Relaxed structures: Fm-3m Ag(100) on I4/mcm TlSe(110)

14 cells of Ag(100) on 3 of TlSe(110), with [03-1] along [1-1-1]; the film is strained by +3.9% and −0.9% in the plane and −1.9% along its normal. The learned potential PET-MAD placed the film on the substrate, for up to three pairs of terminations. DFT then relaxed up to 6 Å on each side of the interface, with the rest of the substrate held and the rest of the film rigid, and the same atoms of each slab alone.

The interface (Ag84Se48Tl48), relaxed in r2SCAN+rVV10:
180
Lattice="6.6879 0 0 -2.2631 17.9564 0 0 0 48" pbc="T T F"
Tl 2.736 4.391 7.016
Tl -0.248 10.376 7.016
Tl 3.456 16.362 7.016
Se 4.293 1.482 7.484
Se 1.309 7.468 7.484
Se -1.675 13.453 7.484
Tl 3.198 0.107 9.501
Tl 5.329 2.881 9.511
Se 4.331 5.426 9.547
Tl 0.214 6.093 9.501
Tl 2.345 8.866 9.511
Se 1.348 11.412 9.547
Tl 3.918 12.078 9.501
Tl -0.639 14.852 9.511
Se -1.636 17.397 9.547
Se 1.211 3.537 9.584
Se 4.916 9.523 9.584
Se 1.932 15.508 9.584
Se 4.264 1.488 11.565
Se 1.28 7.473 11.565
Se 4.984 13.459 11.565
Tl 0.926 1.496 12.424
Tl 2.778 4.489 12.424
Tl 4.63 7.482 12.424
Tl -0.206 10.475 12.424
Tl 1.647 13.467 12.424
Tl 3.499 16.46 12.424
Se -0.566 4.489 13.223
Se 3.138 10.475 13.223
Se 0.155 16.46 13.223
Tl 3.344 0 15.268
Se 6.008 0.42 15.268
Se 2.532 2.572 15.268
Tl 5.196 2.993 15.268
Tl 0.36 5.986 15.268
Se 3.025 6.406 15.268
Se -0.452 8.558 15.268
Tl 2.212 8.978 15.268
Tl 4.064 11.971 15.268
Se 0.041 12.391 15.268
Se 3.252 14.543 15.268
Tl -0.771 14.964 15.268
Se -0.566 4.489 17.312
Se 3.138 10.475 17.312
Se 0.155 16.46 17.312
Tl 0.926 1.496 18.111
Tl 2.778 4.489 18.111
Tl 4.63 7.482 18.111
Tl -0.206 10.475 18.111
Tl 1.647 13.467 18.111
Tl 3.499 16.46 18.111
Se 4.27 1.496 18.91
Se 1.286 7.482 18.91
Se -1.697 13.467 18.91
Tl 3.344 0 20.954
Tl 5.196 2.993 20.954
Se 1.173 3.413 20.954
Se 4.384 5.565 20.954
Tl 0.36 5.986 20.954
Tl 2.212 8.978 20.954
Se 4.877 9.399 20.954
Se 1.4 11.55 20.954
Tl 4.064 11.971 20.954
Tl -0.771 14.964 20.954
Se 1.893 15.384 20.954
Se -1.584 17.536 20.954
Se 4.27 1.496 22.999
Se 1.286 7.482 22.999
Se -1.697 13.467 22.999
Tl 0.942 1.516 23.746
Tl 2.757 4.561 23.689
Tl 3.426 16.477 23.693
Tl 4.583 7.659 23.836
Tl -0.189 10.571 23.769
Tl 1.853 13.383 23.904
Se 0.098 16.446 24.513
Se 6.033 4.516 24.564
Se 3.185 10.518 24.791
Tl -0.986 14.84 26.344
Se 5.94 0.454 26.494
Tl 4.929 3.002 26.474
Se 2.973 6.45 26.543
Se 0.249 12.445 26.512
Se 3.111 14.778 26.516
Tl 1.945 9.1 26.64
Se 2.319 2.414 26.652
Tl 0.357 5.831 26.722
Tl 1.064 17.744 26.69
Se -0.675 8.425 26.799
Tl 4.194 11.815 27.364
Tl 1.62 13.522 28.699
Tl 0.674 1.302 28.78
Se 5.907 4.267 28.801
Se -0.08 16.271 28.754
Tl 4.38 7.126 28.889
Se 2.591 9.859 29.321
Ag 3.598 12.069 30.926
Ag -1.734 15.857 30.936
Ag 4.65 3.027 30.978
Ag 0.766 4.367 31.006
Ag 4.821 9.469 30.998
Ag 0.715 10.732 30.982
Ag -0.46 13.308 30.992
Ag 1.094 17.189 30.988
Ag 5.934 0.47 31.097
Ag 2.07 1.793 31.135
Ag 3.355 5.542 31.107
Ag 1.966 8.014 31.058
Ag 2.347 14.629 31.123
Ag -0.611 6.867 31.151
Ag 3.994 1.117 33.023
Ag -0.01 2.418 33.022
Ag 4.066 7.542 33.039
Ag 0.082 8.837 33.023
Ag 2.807 10.105 32.994
Ag -1.168 11.382 32.965
Ag 1.55 12.641 32.981
Ag 4.297 13.945 32.986
Ag 0.275 15.236 32.994
Ag 3.017 16.514 33.022
Ag -0.982 17.767 33.01
Ag 2.687 3.679 33.052
Ag 5.379 4.925 33.054
Ag 1.376 6.224 33.059
Ag 5.97 0.474 35.011
Ag 1.974 1.744 35.01
Ag 4.671 3.026 35.029
Ag 0.691 4.317 35.035
Ag 3.392 5.609 35.028
Ag -0.606 6.892 35.018
Ag 2.095 8.184 35.002
Ag 4.805 9.471 35.011
Ag 0.83 10.746 35
Ag 3.549 12.03 34.984
Ag -0.437 13.298 34.999
Ag 2.264 14.575 34.987
Ag -1.713 15.855 35.015
Ag 1.001 17.145 35.008
Ag 3.96 1.116 36.998
Ag -0.023 2.399 36.998
Ag 2.681 3.682 36.998
Ag 5.386 4.964 36.998
Ag 1.403 6.247 36.998
Ag 4.107 7.529 36.998
Ag 0.124 8.812 36.998
Ag 2.828 10.095 36.998
Ag -1.155 11.377 36.998
Ag 1.55 12.66 36.998
Ag 4.254 13.942 36.998
Ag 0.271 15.225 36.998
Ag 2.976 16.508 36.998
Ag -1.008 17.79 36.998
Ag 5.949 0.474 39.006
Ag 1.966 1.756 39.006
Ag 4.671 3.039 39.006
Ag 0.687 4.322 39.006
Ag 3.392 5.604 39.006
Ag -0.591 6.887 39.006
Ag 2.113 8.169 39.006
Ag 4.818 9.452 39.006
Ag 0.834 10.735 39.006
Ag 3.539 12.017 39.006
Ag -0.444 13.3 39.006
Ag 2.26 14.582 39.006
Ag -1.723 15.865 39.006
Ag 0.982 17.148 39.006
Ag 3.955 1.116 40.968
Ag -0.028 2.399 40.968
Ag 2.676 3.681 40.968
Ag 5.381 4.964 40.968
Ag 1.398 6.247 40.968
Ag 4.102 7.529 40.968
Ag 0.119 8.812 40.968
Ag 2.824 10.094 40.968
Ag -1.16 11.377 40.968
Ag 1.545 12.659 40.968
Ag 4.25 13.942 40.968
Ag 0.266 15.225 40.968
Ag 2.971 16.507 40.968
Ag -1.013 17.79 40.968

The strained slab of Fm-3m Ag(100) alone (Ag84), relaxed in r2SCAN+rVV10:
84
Lattice="6.6879 0 0 -2.2631 17.9564 0 0 0 23.04" pbc="T T F"
Ag 5.934 0.483 6.552
Ag 1.951 1.766 6.552
Ag 4.655 3.049 6.552
Ag 0.672 4.331 6.552
Ag 3.377 5.614 6.552
Ag -0.607 6.896 6.552
Ag 2.098 8.179 6.552
Ag 4.803 9.462 6.552
Ag 0.819 10.744 6.552
Ag 3.524 12.027 6.552
Ag -0.46 13.309 6.552
Ag 2.245 14.592 6.552
Ag -1.738 15.875 6.552
Ag 0.966 17.157 6.552
Ag 3.945 1.124 8.514
Ag -0.039 2.407 8.514
Ag 2.666 3.689 8.514
Ag 5.371 4.972 8.514
Ag 1.387 6.254 8.514
Ag 4.092 7.537 8.514
Ag 0.109 8.82 8.514
Ag 2.813 10.102 8.514
Ag -1.17 11.385 8.514
Ag 1.534 12.667 8.514
Ag 4.239 13.95 8.514
Ag 0.256 15.233 8.514
Ag 2.96 16.515 8.514
Ag -1.023 17.798 8.514
Ag 5.937 0.482 10.522
Ag 1.954 1.765 10.522
Ag 4.659 3.047 10.522
Ag 0.675 4.33 10.522
Ag 3.38 5.612 10.522
Ag -0.603 6.895 10.522
Ag 2.101 8.178 10.522
Ag 4.806 9.46 10.522
Ag 0.822 10.743 10.522
Ag 3.527 12.025 10.522
Ag -0.456 13.308 10.522
Ag 2.248 14.591 10.522
Ag -1.735 15.873 10.522
Ag 0.97 17.156 10.522
Ag 3.947 1.123 12.518
Ag -0.037 2.406 12.518
Ag 2.668 3.688 12.518
Ag 5.372 4.971 12.518
Ag 1.389 6.254 12.518
Ag 4.094 7.536 12.518
Ag 0.11 8.819 12.518
Ag 2.815 10.101 12.518
Ag -1.168 11.384 12.518
Ag 1.536 12.667 12.518
Ag 4.241 13.949 12.518
Ag 0.258 15.232 12.518
Ag 2.962 16.515 12.518
Ag -1.021 17.797 12.518
Ag 5.936 0.481 14.527
Ag 1.952 1.763 14.527
Ag 4.657 3.046 14.527
Ag 0.674 4.329 14.527
Ag 3.378 5.611 14.527
Ag -0.605 6.894 14.527
Ag 2.1 8.176 14.527
Ag 4.804 9.459 14.527
Ag 0.821 10.742 14.527
Ag 3.525 12.024 14.527
Ag -0.458 13.307 14.527
Ag 2.247 14.589 14.527
Ag -1.737 15.872 14.527
Ag 0.968 17.155 14.527
Ag 3.942 1.123 16.488
Ag -0.042 2.406 16.488
Ag 2.663 3.688 16.488
Ag 5.368 4.971 16.488
Ag 1.384 6.253 16.488
Ag 4.089 7.536 16.488
Ag 0.105 8.819 16.488
Ag 2.81 10.101 16.488
Ag -1.173 11.384 16.488
Ag 1.531 12.666 16.488
Ag 4.236 13.949 16.488
Ag 0.253 15.232 16.488
Ag 2.957 16.514 16.488
Ag -1.026 17.797 16.488
